Relaxed structures: amorphous SiO2/HfO2 with an oxide layer of 50% Sc and 50% Ti

Each slab has the added oxide between SiO2 below and HfO2 above. Learned potentials melted, quenched and relaxed it. DFT then relaxed only its middle, for up to 12 steps.

A slab (Hf24O110Sc4Si24Ti4), relaxed in r2SCAN:
166
Lattice="10.5 0 0 0 10.5 0 0 0 29" pbc="T T F"
O 8.882 0.385 5.119
O 0.942 1.291 5.213
O 3.593 0.827 5.346
O 0.524 9.231 5.342
O 6.196 0.616 5.431
O 0.556 6.672 5.573
Si 10.387 0.167 5.699
O 7.774 2.646 5.912
O 2.601 3.229 5.854
Si 7.65 1.052 5.965
Si 2.325 1.642 5.955
O 9.667 4.363 6.07
O 2.803 8.039 6.078
Si 1.197 8.036 6.194
Si 4.857 0.524 6.33
O 7.023 5.058 6.335
O 5.389 7.23 6.261
Si 0.125 5.529 6.64
Si 8.195 3.984 6.691
O 4.294 5.002 6.666
Si 5.708 5.776 6.923
Si 4.173 8.086 6.939
O 4.696 9.592 7.031
Si 2.924 4.26 7.069
O 10.269 0.291 7.309
O 1.544 5.079 7.3
O 7.701 0.554 7.517
O 2.305 1.253 7.558
O 4.858 1.587 7.588
O 9.619 6.216 7.734
O 0.794 8.129 7.792
O 8.791 8.791 8.214
Si 8.999 10.402 8.219
O 8.339 3.732 8.288
O 3.883 7.493 8.432
Si 3.509 1.893 8.465
O 3.242 3.494 8.475
O 5.988 5.991 8.51
Si 9.894 7.629 8.47
O 8.981 0.955 9.514
Si 9.02 2.837 9.524
Si 4.855 6.68 9.466
O 0.063 3.053 9.916
O 3.461 1.388 9.964
O 10.045 7.551 10.064
O 4.014 5.616 10.326
O 5.587 7.707 10.448
O 8.057 2.856 10.777
O 1.446 5.911 10.761
O 5.92 1.556 10.876
Ti 7.659 1.024 11.105
Si 4.436 1.062 11.212
O 7.079 9.74 11.151
Si 0.251 6.81 11.325
Ti 1.098 2.562 11.447
Si 2.839 5.359 11.423
O 4.436 9.954 11.369
O 1.305 0.793 11.513
Si 5.713 8.937 11.465
O 2.463 3.796 11.624
O 9.599 6.023 12.149
O 0.954 7.871 12.33
O 9.013 0.812 12.371
O 3.936 1.833 12.545
Sc 0.659 9.82 12.664
O 3.212 6.288 12.753
O 4.852 4.395 12.928
O 7.046 6.234 12.888
O 5.522 8.349 12.977
O 0.24 2.681 13.065
Si 8.537 6.736 13.168
O 8.849 8.36 13.164
Si 4.731 2.912 13.47
Si 9.708 1.578 13.638
O 6.232 2.336 13.626
Hf 5.233 6.209 13.681
O 2.073 9.429 14.043
Sc 2.066 7.377 14.127
O 7.112 0.027 14.45
O 10.325 0.228 14.398
O 8.639 2.263 14.593
Si 7.155 1.629 14.743
O 8.794 6.429 14.769
Hf 5.353 9.382 14.767
O 1.096 5.774 14.942
O 4.285 0.532 14.975
O 3.931 3.013 14.962
O 4.103 7.671 15.048
Hf 8.822 8.841 15.158
O 5.558 5.427 15.488
O 0.237 8.138 15.537
O 6.909 8.273 15.517
Sc 1.339 9.939 15.79
Si 3.607 1.638 15.896
Ti 10.261 6.133 15.986
O 6.679 2.03 16.188
O 2.129 1.221 16.376
O 8.711 10.174 16.733
Hf 4.223 4.401 16.8
O 9.025 4.696 16.816
Sc 7.238 5.797 16.915
O 5.117 9.476 16.858
O 2.264 3.78 16.995
O 3.291 6.135 17.125
O 8.67 7.558 17.097
O 2.519 8.905 17.119
Ti 4.191 7.817 17.186
O 4.285 2.172 17.316
Hf 6.989 9.027 17.557
O 6.09 4.296 17.741
O 0.372 6.083 17.822
O 5.939 7.261 17.785
Hf 6.266 2.286 18.062
O 0.074 2.077 18.32
O 6.97 0.444 18.434
Hf 2.133 2.547 18.498
Hf 9.151 0.585 18.563
O 0.184 9.655 18.567
Hf 9.632 4.102 18.695
Hf 2.201 5.811 18.906
Hf 9.735 7.586 18.903
O 8.122 2.604 18.997
O 3.69 4.2 18.964
O 3.656 7.729 19.03
O 8.384 5.839 19.149
Hf 2.127 9.263 19.065
O 2.989 0.627 19.158
O 8.223 9.051 19.219
O 1.074 4.164 19.412
O 1.165 7.499 19.651
O 5.61 2.336 20.113
O 5.588 9.371 20.281
O 5.622 5.873 20.356
O 9.037 0.628 20.694
Hf 4.457 0.607 20.808
O 9.078 4.048 20.777
O 9.07 7.55 20.843
O 3.201 2.42 20.907
Hf 4.598 4.142 20.858
O 3.141 5.857 20.863
Hf 4.684 7.606 20.901
O 3.161 9.34 20.928
Hf 7.551 2.362 21.154
Hf 7.55 5.866 21.153
Hf 7.551 9.363 21.157
O 6.661 0.613 21.779
O 0.636 2.353 21.81
O 6.662 4.114 21.771
O 0.635 5.859 21.813
O 6.66 7.613 21.78
O 0.635 9.357 21.821
Hf 10.072 0.611 22.526
Hf 10.074 4.112 22.513
Hf 10.073 7.612 22.522
O 3.713 0.609 22.699
Hf 2.386 2.358 22.746
O 3.715 4.113 22.698
Hf 2.387 5.86 22.748
O 3.717 7.612 22.71
Hf 2.388 9.357 22.752
O 8.858 2.361 22.873
O 8.857 5.855 22.869
O 8.856 9.357 22.879
O 1.347 0.612 23.595
O 1.348 4.106 23.586
O 1.346 7.606 23.593

A slab (Hf24O110Sc4Si24Ti4), relaxed in r2SCAN:
166
Lattice="10.5 0 0 0 10.5 0 0 0 29" pbc="T T F"
O 8.595 2.858 5.352
O 0.786 3.398 5.528
O 10.207 0.818 5.617
O 5.875 2.416 5.673
O 2.65 5.409 5.691
O 3.262 2.797 5.827
O 3.583 8.041 5.9
O 1.741 9.798 5.893
Si 10.053 2.413 5.955
O 4.184 0.282 6.112
Si 2.167 3.931 6.232
Si 7.246 3.088 6.253
O 9.866 8.601 6.311
Si 4.482 1.883 6.358
Si 0.245 10.005 6.427
O 7.181 4.684 6.536
O 5.073 6.066 6.465
Si 3.532 6.531 6.504
O 7.477 7.368 6.502
Si 3.209 9.513 6.488
Si 6.567 6.095 7.039
Si 8.673 8.107 7.335
O 10.048 2.59 7.564
O 7.49 2.323 7.662
O 4.572 2.184 7.947
O 2.063 4.099 7.866
O 2.935 6.519 8.025
O 0.291 10.341 8.017
O 3.147 9.309 8.09
O 8.343 9.506 8.129
Si 8.811 2.454 8.585
O 8.938 7.068 8.604
O 6.499 6.269 8.66
Si 2.335 5.307 8.937
Si 9.527 10.202 9.027
O 5.348 10.271 9.121
Si 4.825 1.333 9.271
O 9.033 1.167 9.494
O 8.72 3.754 9.489
Si 3.8 9.769 9.514
Si 7.669 6.788 9.661
O 3.343 0.845 9.79
O 0.983 5.668 9.751
O 3.422 4.857 10.089
O 5.837 2.132 10.252
O 7.253 8.164 10.442
O 9.536 9.411 10.41
O 7.854 5.683 10.836
O 3.74 8.858 10.867
Si 8.562 4.235 11.008
Si 8.09 9.321 11.196
Si 0.618 5.634 11.344
O 7.392 0.28 11.413
Si 6.744 1.76 11.528
O 9.999 4.492 11.68
Si 3.397 4.689 11.723
O 10.496 7.077 11.694
O 7.788 3.005 11.815
O 3.535 3.1 12.087
O 1.939 5.257 12.183
O 3.668 0.423 12.346
Si 4.08 9.338 12.448
O 0.844 9.636 12.413
O 4.546 5.512 12.504
Si 10.351 8.411 12.585
O 8.693 8.819 12.63
O 5.652 9.218 12.813
Si 4.06 1.846 12.949
O 5.762 1.88 12.86
O 3.221 8.766 13.713
O 6.562 4.737 14.051
Si 5.115 5.455 14.071
O 0.242 8.042 14.135
Hf 6.97 9.502 14.313
O 7.942 0.728 14.423
Sc 7.088 2.83 14.382
Hf 1.434 9.894 14.406
O 0.656 1.141 14.499
O 3.568 1.798 14.471
O 5.072 6.915 14.793
O 4.021 4.53 14.874
O 8.049 8.013 15.112
O 8.907 3.14 15.309
Sc 9.604 1.144 15.646
O 10.173 6.091 15.739
Ti 3.708 7.922 15.716
Ti 9.678 7.938 15.695
Ti 3.391 3.105 15.766
O 5.946 2.693 15.884
O 5.949 9.661 15.911
O 10.363 9.699 15.939
O 1.666 3.362 16.105
O 2.528 6.744 16.093
O 2.51 9.414 16.133
Ti 9.195 4.666 16.213
O 7.787 5.042 17.29
O 7.98 0.891 17.389
O 4.742 7.832 17.537
O 3.475 2.568 17.622
Sc 1.108 6.278 17.561
O 10.126 7.882 17.595
O 0.219 1.216 17.698
O 10.255 4.358 17.685
Hf 6.34 2.736 17.794
O 5.309 4.564 17.842
O 7.44 8.003 17.826
Sc 1.102 9.534 17.813
Hf 6.57 9.896 17.847
O 5.387 1.005 17.936
Hf 1.352 2.955 18.128
Hf 6.267 6.364 18.102
O 2.192 4.886 18.476
O 1.989 7.742 18.58
O 2.723 10.107 18.904
Hf 9.185 1.05 19.137
O 7.948 2.861 19.06
Hf 3.89 1.14 19.281
Hf 3.879 4.331 19.298
Hf 8.99 4.627 19.336
Hf 8.955 8.042 19.28
Hf 3.74 8.249 19.255
O 7.945 9.883 19.434
O 7.644 6.208 19.591
O 10.414 9.734 19.607
O 5.247 2.797 19.737
O 10.384 2.852 19.738
O 4.837 6.329 19.67
O 10.27 6.259 19.678
O 5.181 9.718 19.672
O 2.571 2.657 19.788
O 3.982 1.031 21.372
O 9.232 1.037 21.366
O 3.978 4.535 21.37
O 9.227 4.536 21.367
O 3.98 8.035 21.373
O 9.23 8.028 21.37
O 1.257 1.03 21.568
O 6.509 1.031 21.559
O 1.255 4.531 21.573
O 6.505 4.531 21.56
O 1.257 8.025 21.571
O 6.507 8.032 21.561
Hf 5.391 6.281 21.85
Hf 0.143 2.78 21.854
Hf 5.391 2.78 21.851
Hf 0.141 6.278 21.86
Hf 0.144 9.778 21.853
Hf 5.391 9.781 21.854
Hf 7.979 1.031 22.95
Hf 2.728 1.028 22.958
Hf 2.729 4.529 22.959
Hf 7.975 4.53 22.951
Hf 2.729 8.027 22.96
Hf 7.976 8.03 22.952
O 4.022 2.78 23.324
O 9.27 2.783 23.323
O 4.025 6.281 23.326
O 9.27 6.28 23.331
O 4.022 9.783 23.329
O 9.27 9.784 23.32
O 1.58 2.779 23.384
O 6.828 2.781 23.377
O 1.582 6.278 23.39
O 6.829 6.281 23.375
O 1.58 9.777 23.383
O 6.83 9.781 23.378

A slab (Hf24O110Sc4Si24Ti4), relaxed in r2SCAN:
166
Lattice="10.5 0 0 0 10.5 0 0 0 29" pbc="T T F"
O 2.804 2.815 5.426
O 8.186 3.61 5.407
O 4.209 0.537 5.636
O 5.684 2.677 5.573
O 0.268 4.088 5.747
O 9.304 6.249 5.663
O 7.726 0.898 5.791
O 0.856 7.983 5.848
Si 4.201 2.12 5.999
Si 7.235 2.443 6.081
Si 9.264 4.665 6.08
O 8.827 8.846 6.09
O 6.186 9.282 6.069
O 3.549 8.567 6.156
Si 1.425 3.113 6.317
Si 9.853 7.605 6.4
Si 4.667 9.713 6.457
Si 7.643 9.903 6.482
O 0.707 1.694 6.711
Si 2.077 8.446 6.832
O 1.689 9.894 7.436
O 4.124 2.274 7.604
O 8.797 4.752 7.635
O 7.365 2.613 7.704
O 1.978 3.761 7.703
Si 0.971 0.713 7.994
O 10.065 7.369 8.026
O 4.688 10.034 8.046
O 2.145 7.383 8.065
O 7.71 10.076 8.093
Si 2.926 2.761 8.571
Si 7.881 3.848 8.621
O 10.11 0.345 8.757
O 1.993 1.491 9.001
Si 0.854 7.152 9.029
O 6.5 4.55 9.207
Si 8.722 10.309 9.345
Si 4.597 10.153 9.648
O 0.781 5.757 9.8
O 8.729 3.436 9.927
O 7.845 6.54 9.852
O 3.438 3.39 9.962
O 0.875 8.389 10.078
O 8.908 8.94 10.145
O 3.181 9.567 10.084
O 4.709 1.148 10.274
Si 6.585 5.662 10.386
O 5.759 9.284 10.372
O 8.357 0.922 10.473
O 5.393 6.715 10.737
Si 8.546 7.576 10.873
Si 1.99 9.045 11.004
Si 8.807 2.331 11.127
Si 4.014 2.367 11.093
Si 5.841 8.113 11.484
Sc 0.343 4.96 11.565
O 9.626 6.74 11.722
O 10.198 2.717 11.843
O 6.931 4.98 11.836
O 5.098 3.163 11.949
O 1.323 10.256 11.854
O 7.396 7.959 11.97
O 2.817 1.931 12.086
O 2.607 8.017 12.053
O 7.678 2.546 12.323
Si 6.474 3.634 12.597
O 1.766 5.674 12.664
Si 2.071 0.754 12.917
O 5.103 8.458 12.866
Si 1.969 7.144 13.253
O 5.984 0.577 13.6
O 9.987 4.741 13.589
Sc 9.345 6.624 13.727
O 0.576 7.834 13.801
O 3.198 10.448 13.773
O 0.902 1.159 13.925
Sc 10.12 2.775 14.02
Ti 4.86 9.807 14.04
O 8.789 0.73 14.225
O 6.405 3.543 14.211
Sc 10.162 9.705 14.426
O 3.049 7.259 14.492
Ti 7.251 1.601 14.575
O 7.654 5.989 14.582
O 8.604 8.384 14.867
O 3.255 4.53 15.065
O 8.6 2.938 15.366
O 5.462 9.087 15.703
Ti 3.688 6.244 15.804
O 5.456 6.152 15.753
Hf 7.045 7.552 15.781
Hf 7.368 4.486 15.902
O 0.906 3.089 15.952
O 6.319 1.532 16.13
O 0.473 9.631 16.131
Si 2.298 3.918 16.195
O 1.928 5.376 16.946
O 7.947 6.226 17.079
O 3.308 3.219 17.317
O 3.727 7.636 17.334
O 3.82 0.305 17.426
O 8.994 0.585 17.538
O 6.207 3.879 17.451
O 8.962 4.041 17.549
Hf 10.155 2.313 17.59
Ti 4.991 9.233 17.57
Hf 5.238 2.037 17.742
O 6.604 8.241 17.803
O 9.942 7.511 17.922
Hf 10.409 9.508 17.933
Hf 10.467 5.566 18.035
O 6.058 0.132 18.348
O 0.977 0.924 18.344
O 0.799 3.633 18.639
Hf 7.934 7.251 18.997
O 1.557 9.037 19.026
Hf 2.703 0.315 19.088
Hf 7.541 4.099 19.145
Hf 2.823 7.389 19.128
Hf 7.809 0.624 19.179
Hf 2.666 4.104 19.151
O 6.533 2.304 19.339
O 1.397 5.97 19.36
O 3.704 2.186 19.547
O 9.116 2.24 19.527
O 6.684 5.814 19.501
O 4.06 9.137 19.519
O 8.836 9.273 19.521
O 9.2 5.596 19.605
O 3.898 5.656 19.563
O 2.745 0.457 21.239
O 7.996 0.451 21.24
O 2.741 3.946 21.236
O 7.992 3.954 21.239
O 2.747 7.452 21.235
O 7.995 7.451 21.24
O 0.022 0.451 21.437
O 5.274 0.452 21.43
O 5.27 3.949 21.433
O 0.02 3.952 21.435
O 0.022 7.45 21.429
O 5.273 7.452 21.436
Hf 4.155 2.2 21.723
Hf 9.408 2.201 21.723
Hf 4.159 5.7 21.719
Hf 9.406 5.701 21.723
Hf 4.16 9.202 21.721
Hf 9.408 9.2 21.724
Hf 1.494 0.451 22.825
Hf 6.743 0.451 22.823
Hf 1.493 3.95 22.822
Hf 6.741 3.95 22.823
Hf 1.494 7.449 22.818
Hf 6.745 7.45 22.826
O 2.787 2.202 23.199
O 5.594 2.2 23.249
O 8.035 2.203 23.194
O 0.347 5.703 23.248
O 2.788 5.7 23.189
O 5.596 5.7 23.248
O 8.038 5.702 23.198
O 0.347 9.198 23.249
O 2.788 9.203 23.19
O 8.038 9.201 23.196
O 0.345 2.201 23.25
O 5.597 9.204 23.251

A slab (Hf24O110Sc4Si24Ti4), relaxed in r2SCAN:
166
Lattice="10.5 0 0 0 10.5 0 0 0 29" pbc="T T F"
O 7.322 1.73 5.39
O 6.641 9.567 5.469
O 9.236 10.458 5.498
O 0.609 8.67 5.614
O 7.77 4.581 5.707
O 7.495 7.1 5.655
Si 7.697 0.242 5.942
O 1.306 0.767 5.858
O 10.034 6.24 5.921
O 2.22 6.694 6.115
O 4.83 7.526 6.057
Si 6.352 8.117 6.201
Si 0.179 10.134 6.153
O 3.028 2.708 6.328
Si 7.357 3.101 6.296
Si 8.454 5.959 6.298
O 4.219 4.967 6.418
Si 0.727 7.261 6.415
Si 3.73 6.478 6.682
O 5.844 3.1 6.913
Si 1.938 1.7 7.03
Si 4.263 3.494 7.084
O 8.655 2.882 7.225
O 7.672 0.173 7.576
O 0.671 2.4 7.831
O 6.643 8.289 7.784
O 0.143 10.117 7.783
O 8.443 6.073 7.931
O 0.541 7.594 8.016
O 2.887 0.908 8.117
O 3.634 6.554 8.279
Si 9.725 2.888 8.412
Si 7.491 9.409 8.585
O 3.903 3.24 8.677
Si 0.024 8.908 8.864
O 10.012 4.357 9.047
O 8.923 8.853 9.133
Si 3.6 1.771 9.318
Si 9.099 5.688 9.385
O 9.108 2.035 9.692
O 4.976 1.102 9.806
Si 3.816 6.561 9.871
O 6.677 9.685 9.913
O 6.888 3.388 10.153
O 4.988 5.453 10.176
O 0.939 8.819 10.175
O 7.749 5.715 10.315
O 10.139 6.566 10.275
O 4.353 7.982 10.454
O 2.635 1.926 10.586
O 2.325 6.448 10.569
Si 6.414 4.854 10.709
Si 5.959 0.309 10.794
Si 8.018 2.43 10.849
Si 0.962 7.31 10.89
O 7.174 1.174 11.416
Si 4.827 8.415 11.932
O 5.177 9.986 11.944
Si 2.683 1.851 12.197
O 8.8 3.057 12.154
O 6.246 4.685 12.303
O 6.055 7.516 12.446
O 0.681 7.666 12.435
O 1.889 0.559 12.729
O 2.055 3.268 12.746
O 4.23 1.863 12.753
O 3.603 8.165 13.029
O 8.538 6.427 13.335
Sc 9.518 8.062 13.398
Hf 6.566 6.056 13.64
Si 8.989 3.23 13.745
O 10.283 4.226 14.153
Sc 2.2 9.92 14.263
Si 4.56 1.667 14.351
Ti 1.659 3.784 14.419
O 7.826 4.109 14.528
Si 3.981 7.577 14.534
O 9.064 1.891 14.65
O 4.588 6.032 14.609
O 6.091 1.708 14.778
O 3.679 0.441 14.908
O 8.303 9.046 14.939
O 3.925 3.121 14.96
O 5.242 8.448 14.958
O 10.266 7.348 15.1
O 1.483 2.326 15.344
O 0.393 10.164 15.29
Hf 9.008 5.708 15.351
O 2.649 7.933 15.352
O 2.349 5.108 15.545
O 7.241 6.543 15.596
Ti 4.289 4.542 15.953
Sc 7.312 2.478 16.098
Hf 10.442 1.541 16.248
Hf 6.694 8.707 16.208
Ti 9.66 9.102 16.266
Sc 1.36 6.688 16.416
O 6.058 4.149 16.523
O 9.287 3.07 17.007
O 10.111 5.614 16.981
O 9.008 0.229 17.063
O 6.165 10.411 17.059
O 0.46 8.33 17.333
O 8.278 8.178 17.541
O 3.989 4.383 17.767
O 5.633 7.701 17.864
O 0.761 0.922 18.075
O 6.929 2.346 18.225
O 3.746 0.683 18.317
O 2.332 6.793 18.301
O 1.293 4.105 18.369
Hf 5.998 4.194 18.642
Hf 9.938 4.316 18.607
Hf 5.749 0.659 18.823
O 7.345 5.707 18.977
Hf 9.195 0.623 19.08
Hf 3.954 7.755 19.093
Ti 2.234 0.615 19.204
Hf 0.78 7.849 19.224
Hf 7.193 7.764 19.15
O 7.531 10.03 19.345
Hf 2.905 4.024 19.478
O 2.404 9.122 19.468
O 9.649 2.518 19.696
O 4.87 2.809 19.677
O 4.559 5.9 19.734
O 10.22 6.125 19.68
O 5.08 9.328 19.735
O 10.136 9.472 19.73
O 2.365 2.272 19.929
O 1.035 0.729 21.334
O 6.285 0.729 21.324
O 1.034 4.227 21.331
O 6.282 4.232 21.324
O 1.036 7.733 21.33
O 6.284 7.729 21.322
O 3.757 0.733 21.517
O 9.01 0.73 21.524
O 3.753 4.23 21.516
O 9.008 4.231 21.524
O 3.758 7.731 21.524
O 9.006 7.733 21.519
Hf 4.873 2.482 21.803
Hf 10.125 2.481 21.816
Hf 4.87 5.98 21.806
Hf 10.121 5.983 21.809
Hf 4.873 9.482 21.804
Hf 10.125 9.481 21.815
Hf 2.292 0.73 22.915
Hf 7.537 0.729 22.91
Hf 2.287 4.229 22.914
Hf 7.534 4.23 22.91
Hf 2.287 7.73 22.915
Hf 7.534 7.73 22.909
O 0.993 2.482 23.292
O 3.437 2.481 23.333
O 6.241 2.483 23.277
O 8.682 2.48 23.337
O 0.989 5.985 23.282
O 3.431 5.976 23.334
O 6.237 5.981 23.281
O 8.679 5.983 23.333
O 0.995 9.479 23.29
O 3.437 9.484 23.333
O 6.241 9.482 23.278
O 8.683 9.478 23.337

A slab (Hf24O110Sc4Si24Ti4), relaxed in r2SCAN:
166
Lattice="10.5 0 0 0 10.5 0 0 0 29" pbc="T T F"
O 2.17 0.05 5.419
O 4.675 0.869 5.444
O 9.89 1.242 5.378
O 7.197 1.579 5.621
O 4.207 8.718 5.78
O 5.341 3.475 5.899
Si 3.661 10.243 6.048
Si 0.76 0.581 6.071
Si 5.706 1.906 6.163
O 4.379 6.017 6.158
O 2.787 3.875 6.26
Si 8.631 1.666 6.371
Si 4.265 4.461 6.613
Si 4.683 7.5 6.77
O 0.191 9.733 6.778
O 0.354 4.46 6.929
O 1.183 1.843 6.996
O 8.65 3.185 6.96
O 6.298 7.531 7.032
Si 1.56 3.396 7.208
O 8.454 5.859 7.335
O 8.646 0.603 7.613
Si 9.352 4.511 7.564
O 3.704 10.429 7.674
O 5.608 1.663 7.781
Si 7.62 7.162 7.919
O 8.622 8.437 7.916
Si 9.533 9.768 7.92
O 3.813 7.754 8.126
O 4.452 4.374 8.237
Si 4.726 0.668 8.704
O 2.054 3.38 8.753
O 9.582 4.357 9.16
Si 3.293 4.273 9.379
O 10.158 9.918 9.432
O 5.759 10.13 9.362
O 7.451 7.044 9.51
O 2.743 5.798 9.634
Si 3.819 7.029 9.617
O 3.614 1.128 9.793
O 5.166 6.242 10.053
Si 6.396 0.174 10.749
O 4.064 3.698 10.68
Si 8.977 4.431 10.663
Si 6.644 6.293 10.676
O 7.966 10.49 10.68
O 7.375 4.82 10.787
O 3.641 8.15 10.785
O 5.996 1.742 10.866
Si 9.436 9.887 10.897
O 1.429 2.012 10.952
Si 2.771 1.129 11.158
O 9.429 3.026 11.384
O 9.676 5.639 11.448
O 1.324 7.606 11.476
O 9.408 8.421 11.541
Si 4.944 2.729 11.662
O 2.293 10.181 11.746
Si 0.098 2.029 11.877
Si 2.54 8.573 11.893
O 5.71 9.773 11.898
O 10.129 0.457 11.954
O 6.556 7.177 12.053
O 3.763 1.756 12.287
Ti 10.368 7.028 12.318
O 5.791 3.444 12.794
Si 6.265 8.582 12.845
O 7.702 9.21 13.333
O 0.648 2.295 13.402
O 2.664 8.354 13.507
O 0.863 5.613 13.55
O 10.348 7.964 14.107
O 5.321 8.552 14.132
Sc 1.043 0.503 14.354
O 8.169 2.214 14.513
Sc 6.304 3.07 14.603
Ti 8.662 8.702 14.691
Hf 1.609 6.921 14.846
O 7.964 7.025 14.837
Sc 0.565 3.933 14.927
O 9.601 10.402 14.899
O 2.874 0.373 15.086
O 4.269 3.643 15.054
Hf 3.805 8.958 15.346
O 3.61 6.766 15.425
Si 9.085 1.367 15.489
O 9.315 4.609 15.579
O 5.76 1.27 15.826
O 0.11 1.85 15.844
O 6.45 4.817 15.758
Ti 8.037 5.703 16.039
O 1.295 5.429 16.095
Sc 3.732 2.089 16.15
O 1.812 8.572 16.177
O 7.327 9.392 16.182
Hf 4.504 5.174 16.394
O 2.01 3.095 16.575
Si 6.804 0.41 16.711
O 8.249 1.157 16.878
O 4.665 9.177 17.116
O 4.687 3.42 17.518
O 8.141 6.827 17.543
O 5.463 6.659 17.703
Hf 6.656 8.312 17.88
O 0.116 10.373 17.896
O 2.947 0.795 18.023
Hf 1.095 1.778 17.965
O 10.233 3.39 18.017
O 0.351 6.879 18.004
Hf 1.238 4.853 18.062
O 3.116 5.644 18.144
Hf 1.242 8.679 18.147
O 6.356 0.012 18.225
Hf 4.381 10.263 19.045
O 2.188 3.267 19.094
O 2.945 8.558 19.158
O 8.172 8.701 19.201
Hf 4.233 6.829 19.336
Hf 9.293 6.779 19.34
Hf 9.181 0.041 19.432
Hf 4.135 3.33 19.396
O 8.234 4.946 19.423
O 8.203 1.804 19.507
Ti 9.114 3.394 19.547
O 5.477 8.489 19.706
O 4.976 1.567 19.838
O 0.217 1.493 19.854
O 5.085 5.068 19.921
O 0.226 5.191 19.865
O 0.085 8.622 19.877
O 4.16 3.337 21.496
O 9.411 3.33 21.492
O 4.153 6.846 21.5
O 9.405 6.84 21.493
O 4.151 10.344 21.497
O 9.402 10.341 21.491
O 1.439 3.338 21.684
O 6.688 3.339 21.684
O 1.431 6.84 21.691
O 6.68 6.841 21.694
O 1.429 10.341 21.691
O 6.679 10.34 21.693
Hf 0.317 1.59 21.977
Hf 5.567 1.591 21.98
Hf 0.322 5.086 21.975
Hf 5.571 5.088 21.981
Hf 0.316 8.591 21.977
Hf 5.564 8.592 21.985
Hf 2.904 3.338 23.079
Hf 8.156 3.335 23.076
Hf 2.902 6.84 23.082
Hf 8.155 6.838 23.078
Hf 2.9 10.342 23.081
Hf 8.152 10.339 23.078
O 4.199 5.089 23.45
O 9.45 5.085 23.444
O 9.446 8.59 23.448
O 1.753 1.594 23.506
O 4.195 1.591 23.454
O 7.005 1.592 23.505
O 9.445 1.585 23.45
O 1.758 5.088 23.505
O 7.011 5.087 23.505
O 1.753 8.591 23.505
O 4.194 8.596 23.457
O 7.006 8.59 23.508
